Relaxed structures: Pca21 Bi2MoO6(100) on P31c Si3N4(10-10)

1 cell of Bi2MoO6(100) on 2 of Si3N4(10-10), with [001] along [0001]; the film is strained by +2.6% and −4.3% in the plane and +2.0% along its normal. The learned potential PET-MAD placed the film on the substrate, for up to three pairs of terminations. DFT then relaxed up to 6 Å on each side of the interface, with the rest of the substrate held and the rest of the film rigid, and the same atoms of each slab alone.

The interface (28 Bi, 14 Mo, 96 N, 84 O and 72 Si atoms), relaxed in r2SCAN+rVV10:
294
Lattice="5.6136 0 0 0 15.4883 0 0 0 53.76" pbc="T T F"
N 0.843 6.242 6.774
N 0.843 13.987 6.774
N 1.518 1.291 6.957
N 1.518 9.035 6.957
N 2.784 3.973 7.354
N 2.784 11.717 7.354
Si 0.678 0.008 7.464
Si 0.678 7.752 7.464
Si 1.839 5.329 7.656
Si 1.839 13.073 7.656
Si 1.753 2.566 7.966
Si 1.753 10.31 7.966
Si 4.159 3.574 8.624
Si 4.159 11.318 8.624
N 0.137 2.799 8.861
N 0.137 10.543 8.861
N 5.445 0 9.007
N 5.445 7.744 9.007
N 3.015 2.407 9.163
N 3.015 10.151 9.163
N 1.544 5.553 9.33
N 1.544 13.297 9.33
N 4.273 5.07 9.528
N 4.273 12.814 9.528
Si 5.596 6.179 9.784
Si 5.596 13.924 9.784
Si 5.58 1.431 10.052
Si 5.58 9.175 10.052
Si 2.796 5.232 10.447
Si 2.796 12.976 10.447
Si 2.785 2.238 10.813
Si 2.785 9.982 10.813
N 1.443 1.181 11.026
N 1.443 8.926 11.026
N 4.348 1.651 11.313
N 4.348 9.395 11.313
N 2.494 3.848 11.417
N 2.494 11.592 11.417
N 0.181 6.541 11.471
N 0.181 14.285 11.471
N 2.994 6.516 11.566
N 2.994 14.26 11.566
Si 1.587 7.454 11.928
Si 1.587 15.198 11.928
Si 4.447 6.429 12.513
Si 4.447 14.173 12.513
Si 4.447 1.629 13.057
Si 2.806 4.094 13.085
Si 4.447 9.373 13.057
Si 2.806 11.838 13.085
N 4.337 4.9 13.33
N 4.337 12.644 13.33
N 1.644 0 13.635
N 4.45 0 13.635
N 3.025 2.452 13.614
N 1.644 7.744 13.635
N 4.45 7.744 13.635
N 3.025 10.196 13.614
N 0.218 2.452 13.656
N 0.218 10.196 13.656
N 1.53 4.9 13.94
N 1.53 12.644 13.94
Si 1.64 1.629 14.213
Si 5.612 4.094 14.184
Si 1.64 9.373 14.213
Si 5.612 11.838 14.184
Si 1.64 6.429 14.756
Si 1.64 14.173 14.756
Si 4.447 7.431 15.334
Si 4.447 15.175 15.334
N 0.218 6.5 15.748
N 0.218 14.244 15.748
N 3.025 6.536 15.769
N 3.025 14.281 15.769
N 1.53 1.687 15.946
N 5.298 3.872 15.87
N 1.53 9.431 15.946
N 5.298 11.616 15.87
N 4.337 1.158 16.251
N 4.337 8.902 16.251
Si 5.612 2.301 16.521
Si 5.612 10.045 16.521
Si 5.612 5.221 16.905
Si 5.612 12.966 16.905
Si 2.806 1.349 17.071
Si 2.806 9.093 17.071
Si 2.806 6.173 17.455
Si 2.806 13.917 17.455
N 1.53 5.03 17.725
N 1.53 12.774 17.725
N 4.337 5.559 18.03
N 4.337 13.303 18.03
N 2.491 0 18.106
N 2.491 7.744 18.106
N 3.025 2.628 18.229
N 0.218 2.664 18.207
N 0.218 10.409 18.207
N 3.025 10.372 18.229
Si 1.64 3.558 18.642
Si 1.64 11.303 18.642
Si 4.447 2.557 19.22
Si 4.447 10.301 19.22
Si 2.806 0.222 19.792
Si 4.447 5.501 19.763
Si 2.806 7.966 19.792
Si 4.447 13.245 19.763
N 4.337 1.028 20.036
N 4.337 8.772 20.036
N 1.644 3.872 20.341
N 4.45 3.872 20.341
N 3.025 6.324 20.32
N 1.644 11.616 20.341
N 4.45 11.616 20.341
N 3.025 14.068 20.32
N 0.218 6.324 20.362
N 0.218 14.068 20.362
N 1.53 1.028 20.646
N 1.53 8.772 20.646
Si 5.612 0.222 20.891
Si 1.64 5.501 20.919
Si 5.612 7.966 20.891
Si 1.64 13.245 20.919
Si 1.632 2.561 21.459
Si 1.646 10.301 21.47
Si 4.43 3.558 22.045
Si 4.452 11.303 22.042
N 0.209 2.631 22.441
N 2.997 2.678 22.494
N 0.224 10.378 22.465
N 3.026 10.41 22.5
N 5.304 0.01 22.566
N 5.313 7.754 22.589
N 1.531 13.292 22.646
N 1.502 5.523 22.652
N 4.347 12.794 22.921
N 4.309 5.019 22.964
Si 5.59 6.161 23.224
Si 0.007 13.93 23.205
Si 0.001 1.359 23.595
Si 0.014 9.105 23.632
Si 2.832 13.011 23.749
Si 2.78 5.229 23.799
Si 2.772 2.325 24.183
Si 2.815 10.071 24.198
N 1.498 1.189 24.485
N 1.519 8.944 24.504
N 4.336 1.732 24.689
N 3.028 6.598 24.805
N 4.37 9.482 24.782
N 2.604 11.678 24.836
N 3.026 14.345 24.831
N 2.461 3.88 24.893
N 0.195 6.493 24.911
N 0.208 14.322 24.873
Si 1.616 7.402 25.353
Si 1.619 15.174 25.355
Si 4.396 6.459 25.897
Si 4.412 14.335 25.856
Si 4.529 1.711 26.39
Si 4.483 9.341 26.503
Si 3.1 11.958 26.461
Si 2.789 3.948 26.601
N 4.397 12.941 26.81
O 0.16 2.663 26.866
N 3.973 5.14 26.894
N 4.527 0.107 27.035
O 1.558 7.485 26.969
O 1.604 15.16 27.001
N 3.154 2.38 27.113
N 4.378 7.745 27.062
O 0.297 9.982 27.144
N 3.282 10.383 27.117
O 1.83 12.308 27.461
O 1.609 4.448 27.758
Bi 2.828 6.427 28.339
Mo 1.68 10.485 28.253
Bi 2.83 0.638 28.537
Bi 0.084 13.753 28.456
Mo 0.308 3.3 28.637
O 0.288 1.637 29.214
O 2.336 9.094 29.169
O 4.596 4.082 29.39
Bi 5.448 8.287 29.362
O 1.011 11.41 29.625
O 4.246 14.638 30.123
O 4.043 11.179 30.215
O 1.173 6.959 30.337
O 1.432 14.808 30.31
O 1.382 3.65 30.395
O 4.091 7.091 30.469
O 3.275 1.791 30.956
O 0.33 9.339 31.287
Bi 5.48 0.401 31.419
Mo 5.145 11.005 31.542
Bi 2.506 8.282 31.644
Bi 2.65 13.661 31.639
Mo 2.574 3.231 31.693
Bi 5.353 5.797 31.794
O 3.158 4.914 31.913
O 0.127 12.636 31.945
O 4.027 10.568 32.84
O 4.497 2.912 32.87
O 4.115 14.878 32.932
O 1.325 7.088 33.016
O 1.323 14.849 33.047
O 4.126 7.095 33.105
O 1.727 2.866 33.227
O 1.217 10.611 33.368
O 3.048 12.622 34.037
O 0.319 4.895 34.108
Bi 2.523 5.833 34.329
Bi 5.297 13.582 34.314
Mo 5.362 3.173 34.386
Bi 5.336 8.259 34.535
Mo 2.558 10.917 34.479
Bi 2.489 0.509 34.55
O 0.239 1.468 34.827
O 3.126 9.195 34.758
O 4.018 3.478 35.494
O 4.532 11.23 35.638
O 1.333 6.997 35.787
O 4.085 14.733 35.782
O 4.139 6.995 35.867
O 1.275 14.729 35.873
O 1.727 11.22 36.018
O 1.212 3.477 36.164
O 3.045 1.468 36.831
O 0.321 9.199 36.896
Bi 5.296 0.51 37.108
Bi 2.529 8.257 37.123
Mo 5.365 10.921 37.176
Mo 2.556 3.174 37.271
Bi 5.33 5.837 37.326
Bi 2.489 13.581 37.34
O 3.124 4.896 37.553
O 0.242 12.626 37.616
O 4.024 10.616 38.285
O 4.535 2.867 38.431
O 1.335 7.097 38.578
O 4.086 14.848 38.581
O 4.141 7.101 38.663
O 1.28 14.854 38.657
O 1.727 2.866 38.812
O 1.217 10.611 38.953
O 3.048 12.622 39.622
O 0.319 4.895 39.693
Bi 2.523 5.833 39.914
Bi 5.297 13.582 39.9
Mo 5.362 3.173 39.971
Bi 2.489 0.509 40.135
Bi 5.336 8.259 40.12
Mo 2.558 10.917 40.064
O 3.126 9.195 40.343
O 0.239 1.468 40.412
O 4.018 3.478 41.079
O 4.532 11.23 41.223
O 1.333 6.997 41.372
O 4.085 14.733 41.368
O 4.165 6.997 41.464
O 1.255 14.714 41.486
O 1.262 3.533 41.61
O 1.721 11.268 41.594
O 0.315 9.151 42.333
O 2.976 1.466 42.452
Bi 5.255 0.534 42.654
Mo 2.557 3.233 42.767
Bi 2.433 8.306 42.761
Mo 5.373 10.867 42.754
Bi 5.359 5.924 42.89
Bi 2.299 13.558 43.024
O 3.191 4.93 43.077
O 0.257 12.523 43.406
O 4.049 10.484 43.8
O 4.496 2.781 44.095
O 4.03 14.899 44.138
O 1.33 7.034 44.202
O 1.628 3.108 44.255
O 4.13 7.123 44.311
O 1.368 10.216 44.375
O 1.229 14.938 44.38
Bi 2.481 5.598 45.336
O 3.083 12.496 45.31
Bi 2.566 0.817 45.434
Mo 5.217 3.165 45.708
Mo 2.388 10.847 45.687
O 0.201 4.889 45.795
Bi 4.837 13.799 45.763
Bi 4.804 7.874 46.182
O 0.552 1.791 46.333
O 3.584 9.665 46.326
O 3.797 3.193 46.687
O 3.468 14.969 46.791
O 3.157 6.894 46.877
O 1.286 11.132 46.951

The strained slab of Pca21 Bi2MoO6(100) alone (28 Bi, 14 Mo and 84 O atoms), relaxed in r2SCAN+rVV10:
126
Lattice="5.6136 0 0 0 15.4883 0 0 0 33.6" pbc="T T F"
O 4.029 2.95 7.104
O 1.083 10.75 7.062
O 0.328 7.114 7.191
O 3.716 11.595 7.182
O 1.579 14.326 7.356
O 0.755 4.356 7.772
Bi 1.956 6.13 7.92
Mo 2.464 10.849 8.082
Mo 5.14 3.171 8.375
Bi 2.394 0.365 8.532
O 2.845 9.097 8.491
Bi 0.144 13.302 8.454
O 0.161 1.509 8.702
Bi 5.255 8.464 8.656
O 1.673 11.967 9.391
O 4.11 3.77 9.709
O 3.969 14.699 9.715
O 1.261 6.939 9.776
O 4.271 11.135 9.806
O 4.151 7.055 9.878
O 1.149 14.717 9.95
O 1.186 3.531 10.26
O 3.011 1.518 10.738
O 0.534 9.433 10.717
Bi 5.135 0.541 11.058
Bi 2.552 8.146 11.129
Mo 5.25 10.929 11.241
Mo 2.526 3.219 11.308
Bi 5.231 5.777 11.329
Bi 2.478 13.579 11.385
O 0.156 12.624 11.573
O 3.056 4.946 11.699
O 4.039 10.473 12.432
O 4.491 2.846 12.476
O 1.302 7.104 12.584
O 4.061 14.851 12.576
O 4.106 7.128 12.674
O 1.258 14.837 12.705
O 1.694 2.86 12.844
O 1.184 10.604 12.986
O 0.286 4.889 13.725
O 3.014 12.616 13.655
Bi 2.49 5.826 13.947
Bi 5.264 13.576 13.932
Mo 5.329 3.167 14.004
Mo 2.525 10.911 14.097
Bi 2.456 0.503 14.168
Bi 5.303 8.253 14.153
O 0.205 1.462 14.444
O 3.093 9.189 14.376
O 3.985 3.472 15.111
O 4.499 11.223 15.255
O 1.3 6.991 15.405
O 4.052 14.726 15.4
O 4.106 6.988 15.485
O 1.242 14.723 15.491
O 1.694 11.214 15.636
O 1.178 3.471 15.782
O 3.012 1.462 16.449
O 0.288 9.193 16.514
Bi 5.263 0.504 16.726
Bi 2.496 8.251 16.741
Mo 5.332 10.915 16.794
Mo 2.522 3.168 16.889
Bi 5.297 5.83 16.944
Bi 2.456 13.574 16.958
O 3.091 4.889 17.171
O 0.209 12.62 17.234
O 3.991 10.609 17.903
O 4.502 2.861 18.048
O 1.302 7.09 18.195
O 4.053 14.841 18.198
O 4.108 7.095 18.281
O 1.247 14.848 18.275
O 1.694 2.86 18.429
O 1.184 10.604 18.571
O 3.014 12.616 19.24
O 0.286 4.889 19.31
Bi 2.49 5.826 19.532
Bi 5.264 13.576 19.517
Mo 5.329 3.167 19.589
Bi 5.303 8.253 19.738
Mo 2.525 10.911 19.682
Bi 2.456 0.503 19.753
O 0.205 1.462 20.03
O 3.093 9.189 19.961
O 3.985 3.472 20.697
O 4.499 11.223 20.841
O 1.3 6.991 20.99
O 4.052 14.726 20.985
O 4.132 6.99 21.082
O 1.222 14.708 21.104
O 1.228 3.527 21.228
O 1.687 11.262 21.212
O 0.281 9.145 21.951
O 2.943 1.46 22.07
Bi 5.222 0.528 22.272
Mo 2.524 3.227 22.384
Bi 2.4 8.3 22.379
Mo 5.339 10.86 22.372
Bi 5.326 5.918 22.508
Bi 2.266 13.552 22.642
O 3.157 4.924 22.695
O 0.224 12.517 23.024
O 4.016 10.478 23.418
O 4.463 2.774 23.713
O 1.297 7.027 23.82
O 3.997 14.893 23.755
O 1.595 3.102 23.873
O 4.097 7.117 23.929
O 1.335 10.21 23.993
O 1.196 14.932 23.998
O 3.05 12.49 24.928
Bi 2.448 5.592 24.953
Bi 2.532 0.811 25.052
Mo 5.184 3.159 25.326
Mo 2.354 10.84 25.305
O 0.168 4.883 25.413
Bi 4.804 13.792 25.381
Bi 4.771 7.867 25.8
O 3.551 9.658 25.944
O 0.519 1.785 25.95
O 3.764 3.186 26.305
O 3.434 14.963 26.408
O 3.123 6.888 26.495
O 1.252 11.126 26.569

The interface (28 Bi, 14 Mo, 96 N, 84 O and 72 Si atoms), relaxed in r2SCAN+rVV10:
294
Lattice="5.6136 0 0 0 15.4883 0 0 0 53.76" pbc="T T F"
N 0.843 6.242 6.787
N 0.843 13.987 6.787
N 1.518 1.291 6.97
N 1.518 9.035 6.97
N 2.784 3.973 7.368
N 2.784 11.717 7.368
Si 0.678 0.008 7.478
Si 0.678 7.752 7.478
Si 1.839 5.329 7.67
Si 1.839 13.073 7.67
Si 1.753 2.566 7.979
Si 1.753 10.31 7.979
Si 4.159 3.574 8.637
Si 4.159 11.318 8.637
N 0.137 2.799 8.875
N 0.137 10.543 8.875
N 5.445 0 9.02
N 5.445 7.744 9.02
N 3.015 2.407 9.177
N 3.015 10.151 9.177
N 1.544 5.553 9.344
N 1.544 13.297 9.344
N 4.273 5.07 9.542
N 4.273 12.814 9.542
Si 5.596 6.179 9.797
Si 5.596 13.924 9.797
Si 5.58 1.431 10.065
Si 5.58 9.175 10.065
Si 2.796 5.232 10.461
Si 2.796 12.976 10.461
Si 2.785 2.238 10.827
Si 2.785 9.982 10.827
N 1.443 1.181 11.039
N 1.443 8.926 11.039
N 4.348 1.651 11.326
N 4.348 9.395 11.326
N 2.494 3.848 11.431
N 2.494 11.592 11.431
N 0.181 6.541 11.485
N 0.181 14.285 11.485
N 2.994 6.516 11.58
N 2.994 14.26 11.58
Si 1.587 7.454 11.942
Si 1.587 15.198 11.942
Si 4.447 6.429 12.527
Si 4.447 14.173 12.527
Si 4.447 1.629 13.07
Si 2.806 4.094 13.099
Si 4.447 9.373 13.07
Si 2.806 11.838 13.099
N 4.337 4.9 13.343
N 4.337 12.644 13.343
N 1.644 0 13.648
N 4.45 0 13.648
N 3.025 2.452 13.627
N 1.644 7.744 13.648
N 4.45 7.744 13.648
N 3.025 10.196 13.627
N 0.218 2.452 13.669
N 0.218 10.196 13.669
N 1.53 4.9 13.954
N 1.53 12.644 13.954
Si 1.64 1.629 14.226
Si 5.612 4.094 14.198
Si 1.64 9.373 14.226
Si 5.612 11.838 14.198
Si 1.64 6.429 14.77
Si 1.64 14.173 14.77
Si 4.447 7.431 15.348
Si 4.447 15.175 15.348
N 0.218 6.5 15.761
N 3.025 6.536 15.782
N 0.218 14.244 15.761
N 3.025 14.281 15.782
N 5.298 3.872 15.884
N 5.298 11.616 15.884
N 1.53 1.687 15.959
N 1.53 9.431 15.959
N 4.337 1.158 16.264
N 4.337 8.902 16.264
Si 5.612 2.301 16.535
Si 5.612 10.045 16.535
Si 5.612 5.221 16.919
Si 5.612 12.966 16.919
Si 2.806 1.349 17.084
Si 2.806 9.093 17.084
Si 2.806 6.173 17.468
Si 2.806 13.917 17.468
N 1.53 5.03 17.739
N 1.53 12.774 17.739
N 4.337 5.559 18.044
N 4.337 13.303 18.044
N 2.491 0 18.119
N 2.491 7.744 18.119
N 3.025 2.628 18.242
N 0.218 2.664 18.221
N 0.218 10.409 18.221
N 3.025 10.372 18.242
Si 1.64 3.558 18.655
Si 1.64 11.303 18.655
Si 4.447 2.557 19.234
Si 4.447 10.301 19.234
Si 2.806 0.222 19.805
Si 4.447 5.501 19.777
Si 2.806 7.966 19.805
Si 4.447 13.245 19.777
N 4.337 1.028 20.05
N 4.337 8.772 20.05
N 3.025 6.324 20.334
N 3.025 14.068 20.334
N 1.644 3.872 20.355
N 4.45 3.872 20.355
N 0.218 6.324 20.376
N 1.644 11.616 20.355
N 4.45 11.616 20.355
N 0.218 14.068 20.376
N 1.53 1.028 20.66
N 1.53 8.772 20.66
Si 5.612 0.222 20.905
Si 1.64 5.501 20.933
Si 5.612 7.966 20.905
Si 1.64 13.245 20.933
Si 1.606 2.561 21.459
Si 1.655 10.302 21.487
Si 4.426 3.593 22.046
Si 4.462 11.289 22.058
N 0.166 2.624 22.432
N 2.986 2.736 22.457
N 0.234 10.363 22.472
N 3.028 10.414 22.524
N 5.316 7.753 22.618
N 1.571 13.301 22.65
N 5.271 15.45 22.57
N 1.526 5.538 22.696
N 4.329 5.037 23.001
N 4.39 12.752 22.971
Si 0.049 13.898 23.242
Si 5.609 6.178 23.28
Si 5.555 1.33 23.56
Si 0.009 9.117 23.66
Si 2.805 5.213 23.846
Si 2.86 12.981 23.77
Si 2.758 2.33 24.097
Si 2.811 10.1 24.239
N 1.497 1.179 24.27
N 1.537 8.921 24.508
N 4.254 1.64 24.664
N 4.384 9.545 24.802
N 3.154 14.305 24.828
N 2.551 3.835 24.922
N 2.485 11.687 24.853
N 0.36 14.262 24.922
N 0.209 6.507 24.982
N 3.036 6.52 24.963
Si 1.771 15.243 25.206
Si 1.639 7.417 25.357
Si 4.549 14.163 25.919
Si 4.423 6.437 26.031
Si 4.03 1.205 26.297
O 2.38 0.513 26.547
Si 2.85 11.891 26.539
Si 2.977 3.953 26.605
Si 4.407 9.485 26.551
N 4.304 12.77 26.831
N 4.224 5.059 27.014
O 1.675 7.579 27.026
N 4.471 7.827 27.034
N 4.856 15.463 27.023
N 3.048 10.286 27.069
N 3.663 2.506 27.292
O 1.73 4.474 27.543
O 0.061 9.877 27.544
O 1.7 12.38 27.642
Mo 0.389 8.06 28.269
Bi 5.455 3.651 28.537
O 1.256 1.779 28.574
Mo 2.779 0.945 28.669
Bi 5.491 13.462 28.662
Bi 2.719 5.813 29.118
O 0.032 6.498 29.05
O 2.647 14.719 29.065
Bi 2.473 10.84 29.158
O 1.071 8.897 29.698
O 3.937 1.612 29.825
O 3.861 8.626 30.12
O 4.035 12.289 30.07
O 1.339 4.494 30.312
O 4.035 4.552 30.279
O 1.155 12.386 30.386
O 1.517 0.905 30.837
O 4.952 14.718 31.029
O 2.154 6.817 31.284
Bi 2.876 13.646 31.378
Bi 0.066 5.73 31.612
Mo 2.944 8.426 31.606
Mo 0.043 0.753 31.735
Bi 2.871 3.311 31.771
Bi 5.595 11.216 31.801
O 2.336 10.092 31.917
O 5.145 2.486 31.992
O 4.168 8.076 32.813
O 3.642 0.431 32.916
O 4.031 12.421 32.94
O 1.228 4.638 33.072
O 4.031 4.646 33.102
O 1.235 12.358 33.149
O 0.819 0.391 33.282
O 1.329 8.135 33.423
O 5.112 10.147 34.092
O 2.228 2.42 34.163
Mo 2.798 0.698 34.441
Bi 0.024 3.357 34.384
Bi 2.863 11.107 34.369
Mo 5.602 8.442 34.534
Bi 2.824 5.784 34.59
Bi 0.058 13.522 34.605
O 5.034 6.72 34.813
O 2.308 14.481 34.882
O 4.142 1.002 35.549
O 3.628 8.755 35.693
O 1.214 4.522 35.842
O 4.075 12.257 35.837
O 4.021 4.519 35.922
O 1.271 12.254 35.928
O 0.819 8.745 36.073
O 1.335 1.002 36.219
O 5.115 14.481 36.886
O 2.226 6.724 36.951
Bi 0.017 5.782 37.178
Mo 2.795 8.446 37.231
Bi 2.864 13.523 37.163
Mo 5.604 0.699 37.326
Bi 2.83 3.361 37.381
Bi 0.057 11.105 37.395
O 5.036 2.42 37.608
O 2.304 10.151 37.671
O 4.136 8.14 38.34
O 3.625 0.392 38.486
O 1.211 4.621 38.633
O 4.074 12.372 38.636
O 4.019 4.626 38.718
O 1.267 12.379 38.712
O 0.819 0.391 38.867
O 1.329 8.135 39.008
O 2.228 2.42 39.748
O 5.112 10.147 39.678
Mo 2.798 0.698 40.026
Bi 0.024 3.357 39.969
Bi 2.863 11.107 39.954
Mo 5.602 8.442 40.119
Bi 2.824 5.784 40.175
Bi 0.058 13.522 40.191
O 5.034 6.72 40.398
O 2.308 14.481 40.467
O 4.142 1.002 41.134
O 3.628 8.755 41.278
O 1.214 4.522 41.427
O 4.075 12.257 41.423
O 4.023 4.52 41.521
O 1.246 12.236 41.522
O 0.817 8.757 41.653
O 1.292 1.039 41.775
O 2.316 6.672 42.398
O 5.152 14.439 42.416
Bi 2.928 13.568 42.746
Bi 0.134 5.881 42.769
Mo 2.764 8.422 42.8
Mo 0 0.652 42.915
Bi 2.817 3.466 42.965
Bi 0.043 11.17 43.014
O 4.986 2.355 43.308
O 2.202 10.124 43.345
O 4.08 8.223 43.905
O 3.674 0.17 44.117
O 1.251 4.64 44.222
O 4.092 4.71 44.342
O 4.066 12.395 44.292
O 1.315 12.477 44.323
O 0.906 0.306 44.378
O 1.216 7.779 44.354
Bi 0.034 3.292 45.408
Bi 2.791 11.082 45.438
O 5.531 10.145 45.482
O 2.526 2.456 45.558
Mo 3.099 0.763 45.706
Mo 0.334 8.435 45.767
Bi 0.575 13.602 46.062
Bi 3.348 5.659 46.154
O 4.605 7.375 46.376
O 4.547 0.879 46.63
O 2.066 15.091 46.618
O 4.89 4.579 46.928
O 1.953 12.35 46.91
O 1.532 8.474 46.984

The strained slab of Pca21 Bi2MoO6(100) alone (28 Bi, 14 Mo and 84 O atoms), relaxed in r2SCAN+rVV10:
126
Lattice="5.6136 0 0 0 15.4883 0 0 0 33.6" pbc="T T F"
O 4.349 0.711 7.052
O 2.116 4.565 7.156
O 4.799 12.295 7.176
O 1.796 8.277 7.448
O 4.925 9.559 7.468
O 1.82 1.779 7.737
Bi 0.57 3.504 7.934
Bi 3.429 11.048 8.017
Mo 3.183 0.719 8.297
Mo 0.342 8.386 8.357
O 5.387 6.691 8.498
Bi 0.031 13.564 8.639
O 2.799 14.485 8.581
Bi 2.884 5.857 8.662
O 4.097 1.356 9.7
O 1.332 4.434 9.744
O 3.736 8.844 9.697
O 4.106 4.503 9.832
O 1.305 12.242 9.775
O 4.165 12.157 9.761
O 0.901 8.973 9.956
O 1.341 0.902 10.189
O 5.049 14.509 10.725
O 2.213 6.794 10.765
Bi 0.058 5.69 11.114
Bi 2.893 13.474 11.071
Mo 2.839 8.501 11.161
Mo 0.003 0.727 11.271
Bi 2.991 3.283 11.304
Bi 0.162 11.081 11.326
O 5.168 2.477 11.661
O 2.375 10.198 11.662
O 4.134 8.106 12.296
O 3.658 0.4 12.424
O 1.258 4.632 12.565
O 4.075 4.657 12.632
O 1.314 12.42 12.631
O 4.09 12.4 12.558
O 0.852 0.392 12.8
O 1.362 8.136 12.942
O 5.145 10.148 13.611
O 2.26 2.421 13.681
Bi 0.056 3.359 13.903
Bi 2.895 11.108 13.888
Mo 2.83 0.699 13.96
Bi 2.856 5.785 14.109
Mo 0.021 8.443 14.053
Bi 0.09 13.523 14.124
O 5.067 6.721 14.332
O 2.341 14.483 14.401
O 4.175 1.004 15.068
O 3.66 8.756 15.212
O 1.246 4.523 15.361
O 4.053 4.521 15.441
O 1.304 12.255 15.446
O 4.107 12.259 15.356
O 0.852 8.746 15.591
O 1.367 1.003 15.738
O 5.148 14.483 16.405
O 2.258 6.725 16.47
Bi 0.05 5.783 16.697
Mo 2.828 8.447 16.75
Bi 2.897 13.524 16.682
Mo 0.023 0.7 16.845
Bi 2.862 3.363 16.9
Bi 0.09 11.107 16.914
O 5.068 2.422 17.127
O 2.337 10.152 17.19
O 4.168 8.142 17.859
O 3.658 0.393 18.005
O 1.244 4.623 18.152
O 4.052 4.627 18.237
O 1.299 12.38 18.231
O 4.107 12.374 18.155
O 0.852 0.392 18.386
O 1.362 8.136 18.527
O 5.145 10.148 19.196
O 2.26 2.421 19.267
Mo 2.83 0.699 19.545
Bi 0.056 3.359 19.488
Bi 2.895 11.108 19.473
Mo 0.021 8.443 19.638
Bi 2.856 5.785 19.694
Bi 0.09 13.523 19.709
O 5.067 6.721 19.917
O 2.341 14.483 19.986
O 4.175 1.004 20.653
O 3.66 8.756 20.797
O 1.246 4.523 20.946
O 4.107 12.259 20.942
O 4.055 4.521 21.04
O 1.278 12.237 21.04
O 0.849 8.758 21.172
O 1.325 1.04 21.293
O 2.349 6.673 21.917
O 5.184 14.44 21.935
Bi 0.167 5.883 22.288
Mo 2.796 8.423 22.319
Bi 2.96 13.569 22.265
Mo 0.033 0.653 22.434
Bi 2.849 3.467 22.484
Bi 0.075 11.171 22.533
O 5.019 2.356 22.827
O 2.234 10.126 22.864
O 4.112 8.224 23.424
O 3.706 0.171 23.636
O 1.284 4.641 23.741
O 4.099 12.396 23.811
O 1.347 12.478 23.842
O 0.938 0.307 23.897
O 4.125 4.712 23.861
O 1.249 7.78 23.873
Bi 0.067 3.293 24.927
O 5.563 10.146 25
Bi 2.824 11.083 24.957
O 2.559 2.457 25.077
Mo 3.131 0.765 25.225
Mo 0.367 8.436 25.285
Bi 0.608 13.603 25.581
Bi 3.38 5.66 25.673
O 4.638 7.377 25.895
O 4.579 0.88 26.149
O 2.099 15.092 26.137
O 4.922 4.58 26.447
O 1.985 12.351 26.428
O 1.565 8.475 26.503
